Relaxed structures: Pbcn W2C(010) on Pnma SrCaSi(001)

3 cells of W2C(010) on 2 of SrCaSi(001), with [100] along [010]; the film is strained by +4.4% and +3.5% in the plane and −3.9% along its normal. The learned potential PET-MAD placed the film on the substrate, for up to three pairs of terminations. DFT then relaxed up to 6 Å on each side of the interface, with the rest of the substrate held and the rest of the film rigid, and the same atoms of each slab alone.

The interface (24 C, 20 Ca, 20 Si, 20 Sr and 48 W atoms), relaxed in r2SCAN+rVV10:
132
Lattice="4.911 0 0 0 16.1323 0 0 0 48" pbc="T T F"
Sr 3.684 3.732 7.354
Sr 3.684 11.798 7.354
Si 1.227 1.974 8.168
Ca 1.221 7.08 8.181
Si 1.227 10.04 8.168
Ca 1.221 15.146 8.181
Ca 3.683 1.132 9.631
Ca 3.683 9.198 9.631
Si 3.678 6.144 9.786
Si 3.678 14.21 9.786
Sr 1.227 3.935 10.565
Sr 1.227 12.001 10.565
Sr 1.23 7.945 11.846
Sr 1.23 16.011 11.846
Si 3.683 2.153 12.519
Si 3.683 10.219 12.519
Ca 3.683 5.225 12.811
Ca 3.683 13.291 12.811
Ca 1.228 2.841 14.159
Ca 1.228 10.907 14.159
Si 1.228 5.913 14.451
Si 1.228 13.979 14.451
Sr 3.683 0.173 15.118
Sr 3.683 8.239 15.118
Sr 3.683 4.206 16.405
Sr 3.683 12.272 16.405
Si 1.228 1.88 17.072
Si 1.228 9.946 17.072
Ca 1.228 6.874 17.363
Ca 1.228 14.94 17.363
Ca 3.683 1.192 18.712
Ca 3.683 9.258 18.712
Si 3.683 6.186 19.004
Si 3.683 14.252 19.004
Sr 1.228 3.86 19.671
Sr 1.228 11.926 19.671
Sr 1.228 7.893 20.957
Sr 1.228 15.959 20.957
Si 3.683 2.153 21.625
Si 3.683 10.219 21.625
Ca 3.683 5.225 21.916
Ca 3.683 13.291 21.916
Ca 1.228 2.841 23.265
Ca 1.228 10.907 23.265
Si 1.228 5.913 23.556
Si 1.228 13.979 23.556
Sr 3.667 8.314 24.182
Sr 3.677 0.112 24.555
Sr 3.662 4.195 25.269
Sr 3.752 12.357 25.537
Si 1.148 9.78 25.913
Si 1.22 1.913 26.288
Ca 1.23 7.009 26.349
Si 3.623 6.023 27.977
Ca 3.794 8.838 28.223
Ca 3.641 2.215 28.306
Sr 1.186 4.443 28.315
Sr 1.401 11.257 28.393
Ca 1.306 15.634 28.385
Si 3.862 13.265 29.22
C 2.522 9.434 30.315
C 2.499 3.838 30.389
C 2.661 14.716 30.352
W 3.738 5.53 30.511
W 1.309 7.774 30.595
W 1.243 2.188 30.731
W 3.791 11.05 30.694
W 3.858 0.247 30.757
W 1.301 13.157 30.753
W 3.854 3.042 31.819
W 1.173 4.873 31.785
C 2.56 6.634 31.767
W 3.924 8.435 31.758
W 1.194 10.268 31.822
W 3.873 13.82 31.916
W 1.275 15.593 31.886
C 2.557 1.253 31.961
C 2.554 12.046 31.966
C 0.086 9.317 33.349
C 0.081 3.987 33.352
W 3.698 5.792 33.41
W 1.402 7.503 33.379
C 0.113 14.726 33.414
W 3.693 0.362 33.508
W 1.436 2.221 33.494
W 3.692 11.095 33.502
W 1.42 12.946 33.501
C 0.1 1.299 34.844
W 3.74 3.107 34.819
W 1.367 4.874 34.804
C 0.097 6.66 34.82
W 3.742 8.453 34.818
W 1.36 10.197 34.81
C 0.099 12.013 34.846
W 3.736 13.824 34.848
W 1.367 15.627 34.843
W 3.823 0.369 36.368
W 1.274 2.185 36.365
C 2.547 3.966 36.351
W 3.823 5.746 36.368
W 1.274 7.563 36.365
C 2.547 9.344 36.351
W 3.823 11.123 36.368
W 1.274 12.94 36.365
C 2.547 14.721 36.351
W 3.84 3.068 37.747
W 1.252 4.861 37.745
W 3.84 8.445 37.747
W 1.252 10.239 37.745
W 3.84 13.823 37.747
W 1.252 15.616 37.745
C 2.546 1.275 37.782
C 2.546 6.653 37.782
C 2.546 12.03 37.782
W 3.637 0.335 39.341
W 1.454 2.217 39.341
C 0.089 3.965 39.295
W 3.637 5.712 39.341
W 1.454 7.594 39.341
C 0.089 9.342 39.295
W 3.637 11.09 39.341
W 1.454 12.972 39.341
C 0.089 14.72 39.295
W 3.73 2.857 40.458
W 1.358 5.071 40.457
W 3.73 8.235 40.458
W 1.358 10.448 40.457
W 3.73 13.612 40.458
W 1.358 15.825 40.457
C 0.092 1.278 40.754
C 0.092 6.655 40.754
C 0.092 12.033 40.754

The strained slab of Pbcn W2C(010) alone (24 C and 48 W atoms), relaxed in r2SCAN+rVV10:
72
Lattice="4.911 0 0 0 16.1323 0 0 0 24" pbc="T T F"
C 2.546 3.936 6.829
C 2.546 9.313 6.829
C 2.546 14.691 6.829
W 3.838 0.141 7.134
W 1.254 2.353 7.134
W 3.838 5.518 7.134
W 1.254 7.731 7.134
W 3.838 10.896 7.134
W 1.254 13.108 7.134
C 2.546 1.247 8.245
W 3.892 3.011 8.229
W 1.2 4.861 8.229
C 2.546 6.624 8.245
W 3.892 8.389 8.229
W 1.2 10.238 8.229
C 2.546 12.002 8.245
W 3.892 13.766 8.229
W 1.2 15.615 8.229
W 3.675 0.38 9.839
W 1.417 2.114 9.838
C 0.09 3.936 9.776
W 3.675 5.757 9.839
W 1.417 7.492 9.838
C 0.09 9.313 9.776
W 3.675 11.135 9.839
W 1.417 12.869 9.838
C 0.09 14.691 9.776
C 0.091 1.247 11.237
W 3.739 3.048 11.222
W 1.353 4.824 11.221
C 0.091 6.625 11.237
W 3.739 8.425 11.222
W 1.353 10.201 11.221
C 0.091 12.002 11.237
W 3.739 13.803 11.222
W 1.353 15.579 11.221
C 2.546 3.937 12.745
C 2.546 9.314 12.745
C 2.546 14.692 12.745
W 3.821 0.339 12.761
W 1.273 2.156 12.759
W 3.821 5.716 12.761
W 1.273 7.533 12.759
W 3.821 11.094 12.761
W 1.273 12.911 12.759
W 3.839 3.038 14.14
W 1.25 4.831 14.138
W 3.839 8.415 14.14
W 1.25 10.209 14.138
W 3.839 13.793 14.14
W 1.25 15.586 14.138
C 2.544 1.246 14.175
C 2.544 6.623 14.175
C 2.544 12.001 14.175
W 3.635 0.305 15.735
W 1.453 2.187 15.734
C 0.088 3.935 15.689
W 3.635 5.683 15.735
W 1.453 7.565 15.734
C 0.088 9.313 15.689
W 3.635 11.06 15.735
W 1.453 12.942 15.734
C 0.088 14.69 15.689
W 3.728 2.828 16.852
W 1.356 5.041 16.851
W 3.728 8.205 16.852
W 1.356 10.419 16.851
W 3.728 13.583 16.852
W 1.356 15.796 16.851
C 0.091 1.248 17.148
C 0.091 6.626 17.148
C 0.091 12.003 17.148

The interface (24 C, 20 Ca, 20 Si, 20 Sr and 48 W atoms), relaxed in r2SCAN+rVV10:
132
Lattice="4.911 0 0 0 16.1323 0 0 0 48" pbc="T T F"
Sr 3.684 3.732 7.318
Sr 3.684 11.798 7.318
Si 1.227 1.974 8.132
Ca 1.221 7.08 8.146
Si 1.227 10.04 8.132
Ca 1.221 15.146 8.146
Ca 3.683 1.132 9.595
Ca 3.683 9.198 9.595
Si 3.678 6.144 9.75
Si 3.678 14.21 9.75
Sr 1.227 3.935 10.529
Sr 1.227 12.001 10.529
Sr 1.23 7.945 11.811
Sr 1.23 16.011 11.811
Si 3.683 2.153 12.483
Si 3.683 10.219 12.483
Ca 3.683 5.225 12.775
Ca 3.683 13.291 12.775
Ca 1.228 2.841 14.124
Ca 1.228 10.907 14.124
Si 1.228 5.913 14.415
Si 1.228 13.979 14.415
Sr 3.683 0.173 15.083
Sr 3.683 8.239 15.083
Sr 3.683 4.206 16.369
Sr 3.683 12.272 16.369
Si 1.228 1.88 17.036
Si 1.228 9.946 17.036
Ca 1.228 6.874 17.328
Ca 1.228 14.94 17.328
Ca 3.683 1.192 18.676
Ca 3.683 9.258 18.676
Si 3.683 6.186 18.968
Si 3.683 14.252 18.968
Sr 1.228 3.86 19.635
Sr 1.228 11.926 19.635
Sr 1.228 7.893 20.922
Sr 1.228 15.959 20.922
Si 3.683 2.153 21.589
Si 3.683 10.219 21.589
Ca 3.683 5.225 21.88
Ca 3.683 13.291 21.88
Ca 1.228 2.841 23.229
Ca 1.228 10.907 23.229
Si 1.228 5.913 23.521
Si 1.228 13.979 23.521
Sr 3.595 8.27 24.123
Sr 3.721 0.148 24.288
Sr 3.837 4.035 25.302
Sr 3.643 12.291 25.41
Si 0.996 9.883 25.98
Si 1.515 1.889 26.1
Ca 1.013 7.025 26.405
Ca 1.322 15 26.847
Ca 3.28 9.232 27.872
Ca 4.299 1.335 28.212
Si 3.759 13.948 28.194
Sr 2.103 4.426 28.388
Sr 0.785 11.559 28.619
Si 4.751 6.766 29.247
C 3.606 10.939 30.195
C 3.558 5.63 30.311
C 3.526 0.341 30.364
W 2.377 7.363 30.493
W 2.793 12.854 30.488
W 4.577 14.708 30.458
W 4.585 3.835 30.614
W 2.534 2.084 30.672
W 4.508 9.12 30.667
W 2.289 10.131 31.734
C 1.165 13.73 31.693
W 4.859 1.211 31.832
W 4.838 11.972 31.838
C 1.108 3.005 31.924
W 2.313 4.772 31.861
W 4.798 6.539 31.915
C 1.13 8.337 31.9
W 2.343 15.498 31.882
W 2.365 7.42 33.339
C 1.152 11.042 33.317
W 2.33 12.826 33.343
W 4.853 14.624 33.345
C 1.11 0.271 33.352
W 2.333 2.044 33.395
W 4.815 3.919 33.383
C 1.14 5.675 33.376
W 4.833 9.288 33.376
W 4.792 1.191 34.785
C 3.586 2.972 34.849
W 2.349 4.732 34.823
W 4.809 6.6 34.819
C 3.574 8.359 34.837
W 2.377 10.137 34.768
W 4.803 11.95 34.761
C 3.589 13.722 34.82
W 2.372 15.486 34.775
C 3.583 0.286 36.272
W 2.333 2.059 36.299
W 4.831 3.889 36.299
C 3.583 5.663 36.272
W 2.333 7.437 36.299
W 4.831 9.266 36.299
C 3.583 11.041 36.272
W 2.333 12.814 36.299
W 4.831 14.643 36.299
W 4.794 1.192 37.747
C 1.126 2.975 37.741
W 2.373 4.756 37.747
W 4.794 6.569 37.747
C 1.126 8.353 37.741
W 2.373 10.133 37.747
W 4.794 11.947 37.747
C 1.126 13.73 37.741
W 2.373 15.511 37.747
W 2.313 2.038 39.227
W 4.853 3.901 39.232
W 2.313 7.415 39.227
W 4.853 9.279 39.232
W 2.313 12.792 39.227
W 4.853 14.656 39.232
C 1.125 0.283 39.265
C 1.125 5.66 39.265
C 1.125 11.038 39.265
W 4.531 1.24 40.446
W 2.627 4.698 40.445
W 4.531 6.617 40.446
W 2.627 10.075 40.445
W 4.531 11.995 40.446
W 2.627 15.453 40.445
C 3.583 2.972 40.745
C 3.583 8.35 40.745
C 3.583 13.727 40.745

The strained slab of Pbcn W2C(010) alone (24 C and 48 W atoms), relaxed in r2SCAN+rVV10:
72
Lattice="4.911 0 0 0 16.1323 0 0 0 24" pbc="T T F"
C 3.613 0.292 6.739
C 3.613 5.669 6.739
C 3.613 11.046 6.739
W 2.697 2.04 7.057
W 4.528 3.921 7.057
W 2.697 7.418 7.057
W 4.528 9.298 7.056
W 2.697 12.795 7.057
W 4.528 14.675 7.056
C 1.157 2.981 8.231
C 1.157 8.358 8.231
C 1.157 13.736 8.231
W 4.848 1.235 8.305
W 2.378 4.726 8.306
W 4.847 6.612 8.306
W 2.379 10.103 8.306
W 4.848 11.99 8.306
W 2.379 15.481 8.306
C 1.158 0.292 9.783
W 2.347 2.065 9.797
W 4.879 3.896 9.798
C 1.157 5.669 9.783
W 2.347 7.442 9.798
W 4.879 9.274 9.798
C 1.158 11.047 9.782
W 2.347 12.82 9.798
W 4.879 14.652 9.798
W 4.833 1.215 11.231
W 2.393 4.746 11.23
W 4.833 6.593 11.231
W 2.393 10.123 11.23
W 4.833 11.97 11.231
W 2.393 15.501 11.23
C 3.613 2.981 11.27
C 3.613 8.358 11.27
C 3.613 13.736 11.27
C 3.613 0.292 12.71
W 2.364 2.066 12.737
W 4.862 3.895 12.737
C 3.613 5.67 12.71
W 2.364 7.443 12.737
W 4.862 9.273 12.737
C 3.613 11.047 12.71
W 2.364 12.821 12.737
W 4.862 14.65 12.737
W 4.825 1.198 14.185
C 1.156 2.982 14.179
W 2.403 4.762 14.185
W 4.825 6.576 14.185
C 1.156 8.359 14.179
W 2.403 10.14 14.185
W 4.825 11.953 14.185
C 1.156 13.737 14.179
W 2.403 15.517 14.185
C 1.156 0.289 15.703
W 2.344 2.044 15.665
W 4.884 3.908 15.67
C 1.156 5.667 15.703
W 2.344 7.421 15.665
W 4.884 9.285 15.67
C 1.156 11.044 15.703
W 2.344 12.799 15.665
W 4.884 14.663 15.67
W 4.562 1.246 16.884
W 2.658 4.704 16.883
W 4.562 6.624 16.884
W 2.658 10.082 16.883
W 4.562 12.001 16.884
W 2.658 15.459 16.883
C 3.613 2.979 17.183
C 3.613 8.356 17.183
C 3.613 13.734 17.183
